Relaxed surfaces of HfO2 (Pca21)

Miller indices refer to the conventional cell with roughly a = 5.2 Å, b = 5.0 Å, c = 5.0 Å. A slab's termination, or an adsorbate's site, needn't be the most stable one. Unless it was free, the lattice is the bulk crystal's, which may come from another functional.

A (311) slab (28 Hf and 56 O atoms), relaxed in r2SCAN with the first 36 atoms held:
84
Lattice="7.1349 0 0 3.5055 11.9192 0 0 0 28.1798" pbc="T T F"
Hf 2.722 7.15 11.8
Hf 4.416 1.081 11.853
O 2.789 9.283 11.921
O 5.068 10.942 11.895
O 7.895 3.157 12.211
O 6.407 0.791 12.583
O 2.554 1.473 12.828
O 4.613 2.933 12.9
O 4.583 7.764 12.874
Hf 2.622 3.688 13.117
O 3.316 5.597 13.148
Hf 8.063 9.756 13.064
Hf 6.31 3.947 13.37
Hf 4.375 9.797 13.424
O 6.377 6.08 13.491
O 8.656 7.739 13.466
O 7.854 11.873 13.781
O 6.366 9.507 14.153
O 8.171 4.561 14.445
O 9.648 10.189 14.398
O 4.572 11.649 14.471
Hf 4.516 6.553 14.634
Hf 6.21 0.484 14.688
O 6.904 2.394 14.719
Hf 2.763 0.744 14.941
O 5.11 4.536 15.036
Hf 7.963 6.594 14.994
O 2.83 2.877 15.061
O 4.307 8.67 15.352
O 2.819 6.304 15.724
O 4.624 1.357 16.015
O 6.101 6.986 15.969
O 8.16 8.446 16.041
Hf 8.104 3.35 16.205
Hf 6.169 9.2 16.258
O 6.862 11.11 16.289
O 1.244 1.54 7.533
O 4.829 1.454 7.763
Hf 3.004 1.862 8.521
Hf 6.665 1.874 8.485
O 3.218 3.851 8.476
O 6.451 3.909 8.93
O 8.112 9.871 9.122
O 4.51 9.78 9.48
O 6.702 0.351 9.909
O 1.167 2.35 9.921
Hf 4.454 4.346 9.916
O 2.806 0.438 10.119
Hf 6.349 10.28 10.148
Hf 9.771 10.333 10.056
O 4.609 2.367 10.275
Hf 7.907 4.278 10.414
O 4.357 6.516 10.55
O 8.139 6.374 10.926
O 2.759 4.286 11.067
O 6.107 4.749 11.346
O 8.108 10.991 11.4
Hf 1.003 0.995 11.51
O 6.788 8.754 11.461
Hf 6.085 6.886 11.649
O 1.446 1.344 16.532
O 9.955 11.459 16.532
Hf 4.516 3.444 16.585
Hf 9.874 9.385 16.624
O 7.91 5.45 16.843
O 6.384 3.272 17.265
O 2.634 3.762 17.47
O 4.604 5.305 17.602
Hf 2.611 5.871 17.776
O 4.643 10.01 17.777
Hf 4.7 0.046 17.886
Hf 0.999 0.119 18.029
O 3.051 7.869 17.963
Hf 6.36 6.236 18.112
O 6.422 8.229 18.058
O 8.607 10.016 18.236
O 2.913 0.36 18.727
O 6.403 0.591 18.864
O 8.287 6.485 19.165
Hf 8.602 8.514 19.613
O 5.296 6.694 19.743
Hf 5.095 8.605 19.682
O 3.208 8.873 20.453
O 6.87 9.016 20.506

A (311) slab (44 Hf and 88 O atoms), relaxed in r2SCAN with the first 36 atoms held:
132
Lattice="7.1349 0 0 3.5055 11.9192 0 0 0 34.4613" pbc="T T F"
Hf 2.763 0.744 14.941
O 5.11 4.536 15.036
Hf 7.963 6.594 14.994
O 2.83 2.877 15.061
O 4.307 8.67 15.352
O 2.819 6.304 15.724
O 4.624 1.357 16.015
O 6.101 6.986 15.969
O 8.16 8.446 16.041
Hf 8.104 3.35 16.205
Hf 6.169 9.2 16.258
O 6.862 11.11 16.289
Hf 9.857 9.46 16.511
O 1.563 1.333 16.606
Hf 4.416 3.391 16.564
O 9.924 11.593 16.632
O 7.895 5.467 16.922
O 6.407 3.1 17.294
O 2.554 3.782 17.539
O 4.613 5.243 17.611
O 4.583 10.073 17.585
Hf 4.557 0.147 17.775
Hf 2.622 5.997 17.829
O 3.316 7.907 17.859
Hf 0.869 0.188 18.135
Hf 6.31 6.256 18.081
O 6.377 8.389 18.202
O 8.656 10.049 18.177
O 4.348 2.263 18.493
O 6.366 11.816 18.864
O 6.142 0.579 19.109
O 1.066 2.039 19.182
O 8.171 6.87 19.156
Hf 4.516 8.863 19.346
Hf 6.21 2.794 19.399
O 6.904 4.704 19.43
O 1.222 1.582 7.492
O 4.8 1.523 7.755
Hf 6.655 1.893 8.438
Hf 2.974 1.908 8.513
O 3.163 3.904 8.455
O 6.342 3.916 8.965
O 7.978 9.94 8.989
O 4.447 9.847 9.238
O 6.624 0.391 9.846
O 1.149 2.419 9.89
Hf 4.407 4.394 9.876
Hf 9.693 10.28 9.901
O 2.718 0.404 10.049
Hf 6.237 10.274 10.006
O 4.359 2.426 10.304
Hf 7.789 4.323 10.452
O 4.395 6.513 10.479
O 7.951 6.383 10.852
O 2.669 4.592 11.09
Hf 0.948 1.006 11.397
O 5.993 4.713 11.411
O 6.612 8.811 11.417
O 9.661 8.927 11.421
O 8.119 10.986 11.367
Hf 6.04 6.9 11.649
Hf 2.7 6.84 11.74
O 4.782 10.895 11.711
Hf 4.414 1.076 11.825
O 7.885 3.259 12.222
O 6.385 0.923 12.495
O 2.517 1.466 12.694
O 4.563 2.923 12.919
O 4.438 7.759 12.869
Hf 8.1 9.64 12.918
Hf 2.611 3.67 13.158
O 3.341 5.566 13.238
O 8.593 7.616 13.315
Hf 6.244 3.935 13.436
Hf 4.475 9.802 13.382
O 6.349 6.13 13.505
O 4.349 0.003 13.776
O 6.401 9.492 14.053
O 9.68 10.152 14.154
O 8.156 4.57 14.429
O 4.587 11.638 14.404
Hf 6.189 0.475 14.689
O 6.898 2.37 14.688
Hf 4.5 6.587 14.709
Hf 2.758 3.021 19.683
O 2.843 5.112 19.664
O 5.082 6.859 19.67
Hf 7.994 8.939 19.778
O 4.334 11.075 20.153
O 2.832 8.7 20.441
O 6.123 9.315 20.572
O 4.641 3.63 20.718
O 8.177 10.826 20.745
Hf 8.115 5.685 20.908
O 3.198 1.541 21.117
Hf 6.201 11.462 21.08
Hf 4.427 5.697 21.213
O 6.451 1.922 21.323
O 1.499 3.68 21.262
Hf 9.89 11.753 21.379
O 7.915 7.858 21.715
O 2.626 6.199 21.888
O 6.409 5.566 21.992
O 4.645 7.606 22.262
Hf 4.532 2.485 22.562
Hf 2.669 8.215 22.645
O 1.08 0.484 22.674
O 3.195 10.218 22.705
Hf 0.966 2.585 22.837
O 4.956 0.476 22.923
Hf 6.338 8.42 22.949
O 6.388 10.465 22.872
O 4.357 4.624 23.089
O 2.844 2.683 23.732
O 6.23 2.899 23.72
O 8.155 4.494 23.778
Hf 6.177 5.006 23.999
O 8.297 9.022 24.201
O 2.711 6.935 24.257
Hf 4.661 11.012 24.313
O 6.646 6.957 24.355
Hf 8.167 11.058 24.397
Hf 2.815 4.949 24.614
O 4.99 9.01 24.572
O 10.017 11.362 25.16
O 6.419 11.511 25.224
O 4.788 5.467 25.506
Hf 5.087 7.496 25.947
Hf 8.642 7.477 25.941
O 1.762 5.538 26.166
O 3.275 7.957 26.711
O 6.809 7.818 26.824

A (310) slab (28 Hf and 56 O atoms), relaxed in r2SCAN with the first 32 atoms held:
84
Lattice="5.0597 0 0 0 15.9777 0 0 0 27.0557" pbc="T T F"
O 1.825 0.105 11.296
O 4.354 11.538 11.399
Hf 2.532 4.497 11.627
O 3.796 8.782 11.608
Hf 2.532 12.648 11.571
O 1.266 8.844 11.785
O 1.825 6.383 11.891
O 4.354 0.508 12.456
O 3.796 14.026 12.562
Hf 0.002 2.395 12.719
O 1.266 14.087 12.739
Hf 0.002 10.222 12.775
O 1.825 11.331 12.948
O 4.354 6.787 13.051
Hf 2.532 7.896 13.223
O 3.796 4.031 13.26
Hf 2.532 15.723 13.279
O 1.266 4.092 13.437
O 1.825 1.632 13.543
O 4.354 11.735 14.108
O 3.796 9.274 14.214
Hf 0.002 5.47 14.427
O 1.266 9.336 14.391
Hf 0.002 13.621 14.371
O 1.825 6.58 14.6
O 4.354 2.035 14.703
Hf 2.532 3.144 14.875
Hf 2.532 10.972 14.931
O 3.796 15.257 14.911
O 1.266 15.318 15.089
O 1.825 12.858 15.195
O 4.354 6.983 15.76
O 3.792 15.07 7.217
O 1.238 12.735 7.817
O 4.153 4.966 7.942
Hf 4.778 0.617 7.998
O 3.618 2.203 8.326
Hf 2.472 14.125 8.413
O 1.037 2.274 8.527
O 1.484 15.828 8.639
O 4.066 10.446 8.779
Hf 2.99 6.192 8.916
Hf 4.939 3.709 9.275
O 4.157 7.756 9.29
Hf 0.166 11.918 9.33
O 1.64 7.788 9.393
O 1.607 4.92 9.644
O 4.075 0.153 9.783
O 3.814 13.438 9.804
Hf 2.381 1.535 9.876
Hf 2.843 9.348 9.913
O 1.775 11.074 10.224
O 1.296 13.618 10.259
O 4.074 5.471 10.546
O 3.755 2.871 10.858
Hf 0.189 7.293 10.957
O 1.228 2.903 11.092
Hf 0.025 14.973 11.158
O 3.843 4.496 15.819
Hf 0.004 8.846 15.956
Hf 4.97 0.626 16.136
O 1.334 4.571 16.061
O 1.635 1.982 16.279
O 4.257 13.266 16.397
O 3.839 10.44 16.466
Hf 2.746 6.048 16.691
Hf 2.396 14.386 16.664
O 1.321 10.467 16.873
O 1.618 7.854 17.036
O 3.643 15.8 17.448
O 4.152 2.331 17.469
Hf 0.058 11.965 17.585
O 1.173 15.865 17.648
Hf 0.271 4.013 17.711
Hf 2.404 1.445 18.026
O 4.24 8.429 17.965
O 1.629 13.071 17.979
O 4.254 5.66 18.201
Hf 2.792 9.757 18.286
O 1.695 5.612 18.406
Hf 0.645 7.251 18.707
O 1.403 2.891 18.912
O 3.956 11.177 18.989
O 1.706 8.684 19.58

A (320) slab (32 Hf and 64 O atoms), relaxed in r2SCAN:
96
Lattice="5.0597 0 0 0 18.3813 0 0 0 26.3052" pbc="T T F"
O 3.96 16.019 7.251
O 3.809 0.908 7.672
Hf 4.99 17.617 7.73
O 1.207 0.928 7.832
O 4.181 10.455 7.946
O 1.563 3.7 8.24
Hf 0.02 2.474 8.471
O 4.201 13.544 8.52
O 1.664 16.912 8.515
Hf 3.061 11.911 8.599
O 1.696 13.6 8.653
Hf 2.879 15.243 8.753
O 4.145 4.401 8.904
O 3.773 7.811 8.998
Hf 5.012 6.259 9.172
O 1.171 8.017 9.201
Hf 2.498 0.472 9.31
Hf 4.994 9.569 9.54
O 1.63 10.875 9.589
O 4.217 17.556 9.553
O 3.731 2.043 10.045
Hf 2.457 3.858 10.031
O 1.757 5.751 9.99
O 1.19 2.086 10.145
Hf 0.271 13.505 10.243
O 4.119 11.636 10.325
O 3.97 15.144 10.478
Hf 2.495 7.607 10.708
O 1.413 15.233 10.739
O 4.282 6.346 10.98
O 1.83 17.948 11.065
O 3.782 9.203 11.246
Hf 0.104 16.805 11.272
O 1.899 12.842 11.411
O 1.243 9.255 11.518
Hf 2.497 10.912 11.623
Hf 5.005 2.147 11.886
O 3.764 3.873 11.887
O 1.225 3.94 12.017
O 4.362 0.22 12.073
O 4.468 13.533 12.319
Hf 2.673 14.628 12.296
O 1.761 6.696 12.466
Hf 5.048 5.508 12.692
O 1.772 1.61 12.863
O 3.846 16.279 12.862
O 1.314 16.449 13.081
Hf 2.559 18.152 13.076
Hf 0.029 9.215 13.229
O 3.844 10.919 13.224
O 4.302 7.376 13.443
O 1.316 11.088 13.443
Hf 2.518 3.478 13.613
O 4.291 2.29 13.839
Hf 0.143 12.739 14.009
O 1.938 13.834 13.986
O 1.832 8.766 14.233
O 3.755 5.046 14.288
O 1.234 5.113 14.418
Hf 2.475 6.839 14.419
Hf 5.027 16.455 14.683
O 3.773 18.113 14.787
O 4.429 14.526 14.895
Hf 2.634 10.563 15.033
O 1.252 18.164 15.059
O 4.36 9.419 15.241
O 1.752 2.64 15.325
Hf 5.025 1.379 15.597
O 3.943 12.135 15.566
O 1.44 12.224 15.827
O 1.589 15.731 15.981
Hf 2.801 13.862 16.062
O 3.72 6.9 16.16
O 4.287 3.235 16.315
Hf 4.987 5.128 16.274
O 1.201 6.943 16.26
O 4.16 16.492 16.717
O 1.687 9.812 16.752
Hf 2.464 17.798 16.765
Hf 5.027 8.514 16.995
O 3.701 0.969 17.104
Hf 2.482 2.727 17.133
O 1.243 1.175 17.307
O 1.615 4.585 17.401
Hf 0.349 12.125 17.553
O 4.226 13.768 17.652
Hf 0.531 15.456 17.706
Hf 2.55 6.512 17.835
O 4.194 10.455 17.791
O 1.671 13.823 17.785
O 4.092 5.286 18.065
O 1.651 16.912 18.36
O 3.737 8.058 18.474
O 1.279 8.078 18.633
Hf 2.46 9.751 18.575
O 1.43 11.348 19.054

A (121) slab (20 Hf and 40 O atoms), relaxed in r2SCAN with the first 24 atoms held:
60
Lattice="7.289 0 0 -0.2645 8.8525 0 0 0 25.8039" pbc="T T F"
Hf 0.121 6.285 10.876
O 3.642 4.383 11.003
O -0.013 8.163 11.639
O 5.53 2.662 11.716
Hf 1.897 0.652 11.917
Hf 5.786 0.457 12.052
O 2.021 2.777 12.112
O 1.876 6.264 12.095
O 4.636 7.366 12.19
O 6.525 5.467 12.645
O 3.909 1.056 12.825
Hf 0.008 3.483 12.811
Hf 3.898 3.288 12.946
O 0.13 1.386 13.073
O 3.764 5.166 13.709
O 1.754 8.518 13.786
Hf 5.409 6.508 13.987
Hf 2.01 6.313 14.122
O 5.653 3.268 14.165
O 5.533 8.633 14.182
O 1.124 4.369 14.26
O 3.012 2.471 14.715
Hf 3.785 0.486 14.881
O 0.133 6.912 14.895
O 0.059 6.304 6.855
O 5.343 8.731 7.565
O 1.943 0.109 7.817
O 5.006 4.694 7.925
Hf 5.629 6.542 7.978
Hf 1.517 6.942 7.957
O 6.619 2.574 8.483
O 3.611 7.079 8.457
Hf 7.227 0.753 8.675
Hf 3.938 0.395 8.754
O -0.045 7.457 9.11
O 3.654 2.426 9.192
O 1.744 5.576 9.51
Hf 5.395 3.671 9.618
O 5.597 0.459 9.998
O 5.52 5.893 10.019
O 1.193 1.532 10.098
Hf 2.007 3.441 10.141
O 2.752 8.418 10.448
O 0.125 4.073 10.703
Hf 3.542 6.491 10.792
O 3.645 7.15 15.183
Hf 0.524 0.158 15.446
O 0.289 2.154 15.721
O 5.537 5.404 15.723
Hf 1.763 3.499 16.049
O 2.319 0.358 16.215
Hf 5.719 3.074 16.165
O 5.031 1.291 16.259
O 1.867 5.653 16.44
O 3.74 3.856 16.904
Hf 3.923 5.838 16.885
Hf 7.039 6.17 16.939
O -0.243 8.113 17.111
O -0.002 4.065 17.201
O 5.336 6.193 18.119

A (131) slab (28 Hf and 56 O atoms), relaxed in r2SCAN with the first 36 atoms held:
84
Lattice="7.289 0 0 3.2477 12.0288 0 0 0 27.3073" pbc="T T F"
O 5.533 4.229 11.608
O 7.422 2.412 12.015
O 3.5 9.616 12.07
O 5.388 7.668 12.192
O 3.642 2.693 12.315
Hf 3.52 4.804 12.419
Hf 7.41 4.589 12.518
O 8.149 8.736 12.475
O 2.748 6.788 12.597
Hf 5.144 10.89 12.574
O 5.53 0.876 12.722
Hf 9.034 10.675 12.673
O 2.021 0.921 13.131
O 7.157 11.132 13.538
O 7.276 6.308 13.593
O 1.876 4.359 13.715
O 3.378 11.414 13.839
Hf 7.297 1.496 13.942
Hf 3.898 1.281 14.041
O 4.636 5.428 13.998
O 6.525 3.479 14.12
Hf 8.921 7.582 14.097
Hf 5.522 7.367 14.196
O 5.266 9.596 14.245
O 9.045 9.641 14.655
O 3.764 3 15.116
O 3.645 7.824 15.061
O 5.653 1.051 15.238
O 7.154 8.105 15.362
O 1.124 2.12 15.521
Hf 7.033 10.216 15.465
O 3.012 0.171 15.643
Hf 5.409 4.273 15.621
Hf 3.634 10.001 15.564
Hf 2.01 4.058 15.72
O 1.754 6.288 15.768
O 3.656 8.795 6.991
O 2.005 6.686 7.878
Hf 9.264 8.623 8.164
O 8.901 10.919 8.167
Hf 5.082 9.07 8.253
O 5.226 11.074 8.49
O 7.18 4.957 8.634
O 7.187 9.052 8.618
O 4.795 3.43 9.399
Hf 7.231 11.181 9.386
Hf 3.208 11.553 9.395
O 6.657 1.359 9.537
Hf 8.782 5.663 9.519
O 3.471 9.319 9.468
O 5.279 7.478 9.588
Hf 5.545 5.193 9.737
O 8.945 7.724 10.115
O 3.65 1.006 10.23
O 3.592 5.758 10.461
O 8.86 11.027 10.665
Hf 5.383 2.17 10.854
O 7.22 6.032 10.912
Hf 7.034 8.148 10.938
O 6.274 10.075 10.915
O 1.16 0.021 10.977
O 1.736 4.07 11.015
Hf 3.652 7.87 11.075
Hf 2.002 1.931 11.294
O 5.472 6.323 16.264
O 7.39 4.478 16.488
O 3.479 11.789 16.498
O 5.444 9.967 16.641
O 3.6 4.687 16.951
Hf 3.349 7.044 16.989
O 8.234 10.801 16.972
Hf 1.739 0.919 17.117
Hf 5.681 0.531 17.181
O 5.513 2.897 17.156
Hf 7.455 6.456 17.228
O 3.065 8.902 17.196
O 1.814 3.029 17.929
O 3.706 1.175 18.042
O 1.841 6.689 18.226
O 7.243 1.325 18.368
Hf 3.874 3.119 18.368
Hf 6.98 3.437 18.482
O 6.783 5.41 18.738
O 5.312 3.268 19.652

A (210) slab with H2O added as an adsorbate (2 H, 16 Hf and 33 O atoms), relaxed in r2SCAN with the first 14 atoms held:
51
Lattice="5.0597 0 0 0 11.347 0 0 0 23.5412" pbc="T T F"
O 3.918 4.421 6.14
O 4.14 10.207 6.131
Hf 4.944 5.952 6.799
O 3.709 7.532 6.913
Hf 2.992 0.201 6.959
O 4.143 1.811 7.094
O 1.13 7.667 7.098
O 1.633 1.858 7.182
Hf 2.817 3.469 7.516
O 1.633 5.199 7.535
Hf 4.927 9.152 7.627
O 1.571 10.412 7.844
Hf 2.443 7.03 8.52
O 4.198 5.715 8.619
O 4.063 11.042 8.644
Hf 0.22 1.572 8.794
O 3.956 3.187 9.192
O 3.722 8.547 9.322
O 1.405 3.251 9.42
O 1.2 8.558 9.566
O 1.868 0.806 9.841
Hf 2.423 10.217 9.863
Hf 0.146 4.791 10.167
O 1.851 5.955 10.209
O 4.398 1.327 10.842
Hf 2.692 2.497 10.883
O 4.365 6.482 11.192
Hf 4.973 8.388 11.178
O 3.717 10.053 11.476
O 3.929 4.037 11.641
O 1.192 10.096 11.691
O 1.419 4.095 11.873
Hf 2.707 5.735 12.26
O 1.666 1.545 12.411
O 1.552 7.604 12.423
Hf 4.976 0.244 12.508
O 4.185 8.27 13.194
Hf 2.428 9.475 13.365
O 4.156 2.083 13.512
Hf 0.258 3.837 13.527
O 4.135 5.462 13.836
O 3.67 10.962 13.942
O 1.568 5.486 13.981
O 1.193 11.053 14.124
Hf 2.406 1.325 14.225
Hf 0.416 7.096 14.21
O 1.375 2.851 14.886
O 1.836 8.34 14.952
H 3.19 7.823 15.611
O 4.136 7.571 15.934
H 4.444 8.313 16.466

A (210) slab with H2O added as an adsorbate (2 H, 16 Hf and 33 O atoms), relaxed in r2SCAN with the first 14 atoms held:
51
Lattice="5.0597 0 0 0 11.347 0 0 0 23.5412" pbc="T T F"
O 3.918 4.421 6.14
O 4.14 10.207 6.131
Hf 4.944 5.952 6.799
O 3.709 7.532 6.913
Hf 2.992 0.201 6.959
O 4.143 1.811 7.094
O 1.13 7.667 7.098
O 1.633 1.858 7.182
Hf 2.817 3.469 7.516
O 1.633 5.199 7.535
Hf 4.927 9.152 7.627
O 1.571 10.412 7.844
Hf 2.443 7.03 8.52
O 4.198 5.715 8.619
O 4.05 11.032 8.641
Hf 0.217 1.575 8.799
O 3.972 3.188 9.182
O 3.711 8.543 9.33
O 1.431 3.229 9.431
O 1.181 8.567 9.573
O 1.847 0.794 9.895
Hf 2.412 10.219 9.872
Hf 0.183 4.782 10.125
O 1.879 5.965 10.193
O 4.382 1.288 10.796
Hf 2.701 2.458 10.948
O 4.401 6.482 11.195
Hf 4.938 8.41 11.167
O 3.694 10.05 11.485
O 3.959 4.054 11.586
O 1.167 10.08 11.728
O 1.447 4.116 11.827
Hf 2.744 5.714 12.227
O 1.533 7.574 12.397
Hf 4.951 0.264 12.513
O 1.522 1.662 12.484
O 4.095 8.211 13.217
O 3.966 2.123 13.293
Hf 0.236 3.77 13.431
Hf 2.385 9.479 13.418
O 4.141 5.387 13.833
O 1.587 5.404 13.942
O 3.626 10.998 13.936
Hf 0.461 7.047 14.061
O 1.156 11.094 14.136
Hf 2.382 1.328 14.328
O 1.595 8.393 14.903
O 1.03 2.704 14.98
H 4.697 2.146 15.712
O 3.77 1.887 16.037
H 3.484 2.572 16.648

A (210) slab with H2O added as an adsorbate (2 H, 16 Hf and 33 O atoms), relaxed in r2SCAN with the first 14 atoms held:
51
Lattice="5.0597 0 0 0 11.347 0 0 0 23.5412" pbc="T T F"
O 3.918 4.421 6.14
O 4.14 10.207 6.131
Hf 4.944 5.952 6.799
O 3.709 7.532 6.913
Hf 2.992 0.201 6.959
O 4.143 1.811 7.094
O 1.13 7.667 7.098
O 1.633 1.858 7.182
Hf 2.817 3.469 7.516
O 1.633 5.199 7.535
Hf 4.927 9.152 7.627
O 1.571 10.412 7.844
Hf 2.443 7.03 8.52
O 4.198 5.715 8.619
O 4.066 11.041 8.641
Hf 0.222 1.572 8.793
O 3.953 3.186 9.193
O 3.728 8.545 9.319
O 1.398 3.254 9.423
O 1.204 8.556 9.563
O 1.874 0.808 9.831
Hf 2.43 10.213 9.852
Hf 0.13 4.788 10.174
O 1.834 5.959 10.212
O 4.394 1.321 10.838
Hf 2.688 2.5 10.884
O 4.357 6.484 11.212
Hf 5.008 8.366 11.199
O 3.719 10.023 11.488
O 3.911 4.04 11.638
O 1.2 10.12 11.661
O 1.402 4.094 11.876
Hf 2.662 5.754 12.265
O 1.668 1.543 12.412
O 1.602 7.642 12.42
Hf 4.989 0.253 12.5
O 4.233 8.301 13.239
Hf 2.462 9.494 13.296
O 4.15 2.088 13.508
Hf 0.248 3.842 13.531
O 4.092 5.46 13.822
O 3.687 10.973 13.92
O 1.526 5.496 13.985
O 1.217 11.02 14.102
Hf 2.411 1.32 14.227
Hf 0.291 7.047 14.327
O 1.368 2.841 14.873
O 1.92 8.334 14.985
H 2.665 7.955 15.496
O 4.428 7.302 16.071
H 4.759 7.81 16.813

A (210) slab with NH3 added as an adsorbate (3 H, 16 Hf, 1 N and 32 O atoms), relaxed in r2SCAN with the first 14 atoms held:
52
Lattice="5.0597 0 0 0 11.347 0 0 0 23.5412" pbc="T T F"
O 3.918 4.421 6.14
O 4.14 10.207 6.131
Hf 4.944 5.952 6.799
O 3.709 7.532 6.913
Hf 2.992 0.201 6.959
O 4.143 1.811 7.094
O 1.13 7.667 7.098
O 1.633 1.858 7.182
Hf 2.817 3.469 7.516
O 1.633 5.199 7.535
Hf 4.927 9.152 7.627
O 1.571 10.412 7.844
Hf 2.443 7.03 8.52
O 4.198 5.715 8.619
O 4.062 11.042 8.643
Hf 0.221 1.57 8.794
O 3.961 3.188 9.188
O 3.721 8.545 9.324
O 1.409 3.249 9.418
O 1.195 8.562 9.567
O 1.868 0.805 9.845
Hf 2.425 10.216 9.869
Hf 0.156 4.794 10.161
O 1.862 5.955 10.204
O 4.396 1.326 10.839
Hf 2.697 2.5 10.882
O 4.381 6.482 11.197
Hf 4.977 8.392 11.184
O 3.723 10.05 11.477
O 3.942 4.036 11.631
O 1.193 10.099 11.699
O 1.433 4.109 11.867
Hf 2.724 5.74 12.259
O 1.651 1.574 12.416
O 1.568 7.606 12.401
Hf 4.972 0.244 12.511
O 4.168 8.253 13.217
Hf 2.419 9.468 13.383
O 4.153 2.087 13.506
Hf 0.271 3.82 13.515
O 4.145 5.427 13.842
O 3.661 10.969 13.942
O 1.587 5.485 13.985
O 1.183 11.072 14.122
Hf 2.4 1.329 14.222
Hf 0.432 7.088 14.198
O 1.37 2.853 14.908
O 1.765 8.382 14.94
H 3.32 7.685 15.82
N 4.232 7.31 16.139
H 4.033 6.436 16.611
H 4.623 7.959 16.813

A (210) slab with NH3 added as an adsorbate (3 H, 16 Hf, 1 N and 32 O atoms), relaxed in r2SCAN with the first 14 atoms held:
52
Lattice="5.0597 0 0 0 11.347 0 0 0 23.5412" pbc="T T F"
O 3.918 4.421 6.14
O 4.14 10.207 6.131
Hf 4.944 5.952 6.799
O 3.709 7.532 6.913
Hf 2.992 0.201 6.959
O 4.143 1.811 7.094
O 1.13 7.667 7.098
O 1.633 1.858 7.182
Hf 2.817 3.469 7.516
O 1.633 5.199 7.535
Hf 4.927 9.152 7.627
O 1.571 10.412 7.844
Hf 2.443 7.03 8.52
O 4.198 5.715 8.619
O 4.066 11.041 8.642
Hf 0.222 1.57 8.793
O 3.953 3.185 9.193
O 3.728 8.543 9.32
O 1.398 3.252 9.423
O 1.201 8.557 9.562
O 1.873 0.807 9.833
Hf 2.431 10.211 9.854
Hf 0.131 4.787 10.172
O 1.839 5.954 10.208
O 4.391 1.32 10.838
Hf 2.688 2.5 10.884
O 4.366 6.481 11.222
Hf 5.012 8.365 11.202
O 3.72 10.021 11.489
O 3.915 4.038 11.638
O 1.2 10.124 11.662
O 1.406 4.097 11.873
Hf 2.661 5.76 12.26
O 1.659 1.549 12.411
O 1.63 7.65 12.391
Hf 4.982 0.248 12.499
O 4.244 8.307 13.252
Hf 2.452 9.488 13.299
O 4.145 2.086 13.512
Hf 0.243 3.838 13.522
O 4.081 5.445 13.84
O 3.676 10.973 13.92
O 1.513 5.505 13.975
O 1.208 11.022 14.102
Hf 2.403 1.319 14.223
Hf 0.277 7.039 14.349
O 1.366 2.848 14.875
O 1.885 8.334 14.983
H 2.663 7.962 15.482
N 4.318 7.201 16.164
H 3.868 6.392 16.578
H 4.614 7.811 16.916

A (210) slab with NH3 added as an adsorbate (3 H, 16 Hf, 1 N and 32 O atoms), relaxed in r2SCAN with the first 14 atoms held:
52
Lattice="5.0597 0 0 0 11.347 0 0 0 23.5412" pbc="T T F"
O 3.918 4.421 6.14
O 4.14 10.207 6.131
Hf 4.944 5.952 6.799
O 3.709 7.532 6.913
Hf 2.992 0.201 6.959
O 4.143 1.811 7.094
O 1.13 7.667 7.098
O 1.633 1.858 7.182
Hf 2.817 3.469 7.516
O 1.633 5.199 7.535
Hf 4.927 9.152 7.627
O 1.571 10.412 7.844
Hf 2.443 7.03 8.52
O 4.198 5.715 8.619
O 4.061 11.042 8.644
Hf 0.22 1.569 8.794
O 3.959 3.187 9.189
O 3.72 8.545 9.324
O 1.406 3.249 9.418
O 1.194 8.561 9.567
O 1.865 0.804 9.846
Hf 2.423 10.216 9.868
Hf 0.153 4.792 10.162
O 1.859 5.953 10.203
O 4.393 1.324 10.84
Hf 2.694 2.499 10.881
O 4.376 6.48 11.198
Hf 4.974 8.391 11.183
O 3.72 10.049 11.477
O 3.937 4.034 11.631
O 1.189 10.098 11.698
O 1.429 4.107 11.866
Hf 2.717 5.738 12.257
O 1.647 1.573 12.417
O 1.56 7.604 12.402
Hf 4.968 0.242 12.511
O 4.161 8.251 13.213
Hf 2.413 9.467 13.38
O 4.149 2.085 13.51
Hf 0.268 3.818 13.513
O 4.138 5.424 13.836
O 3.655 10.966 13.939
O 1.58 5.484 13.983
O 1.179 11.071 14.122
Hf 2.397 1.328 14.223
Hf 0.42 7.085 14.197
O 1.37 2.855 14.906
O 1.757 8.38 14.936
H 3.275 7.677 15.778
N 4.178 7.292 16.118
H 3.964 6.407 16.564
H 4.544 7.926 16.82

A (210) slab (16 Hf and 32 O atoms), relaxed in r2SCAN with the first 14 atoms held:
48
Lattice="5.0597 0 0 0 11.347 0 0 0 23.5412" pbc="T T F"
O 3.918 4.421 6.14
O 4.14 10.207 6.131
Hf 4.944 5.952 6.799
O 3.709 7.532 6.913
Hf 2.992 0.201 6.959
O 4.143 1.811 7.094
O 1.13 7.667 7.098
O 1.633 1.858 7.182
Hf 2.817 3.469 7.516
O 1.633 5.199 7.535
Hf 4.927 9.152 7.627
O 1.571 10.412 7.844
Hf 2.443 7.03 8.52
O 4.198 5.715 8.619
O 4.059 11.04 8.645
Hf 0.219 1.572 8.794
O 3.965 3.19 9.187
O 3.712 8.547 9.327
O 1.415 3.248 9.411
O 1.186 8.563 9.57
O 1.865 0.805 9.849
Hf 2.416 10.22 9.872
Hf 0.167 4.79 10.157
O 1.874 5.952 10.204
O 4.404 1.333 10.837
Hf 2.697 2.495 10.883
O 4.395 6.48 11.192
Hf 4.946 8.412 11.169
O 3.715 10.069 11.472
O 3.945 4.038 11.63
O 1.182 10.086 11.713
O 1.435 4.095 11.854
Hf 2.749 5.714 12.246
O 1.667 1.571 12.422
O 1.53 7.592 12.396
Hf 4.973 0.256 12.52
O 4.101 8.22 13.197
Hf 2.397 9.481 13.414
O 4.163 2.087 13.506
Hf 0.287 3.816 13.524
O 4.163 5.427 13.859
O 1.613 5.474 13.947
O 3.66 10.965 13.943
Hf 0.462 7.084 14.081
O 1.179 11.1 14.128
Hf 2.414 1.333 14.241
O 1.387 2.864 14.901
O 1.611 8.425 14.909
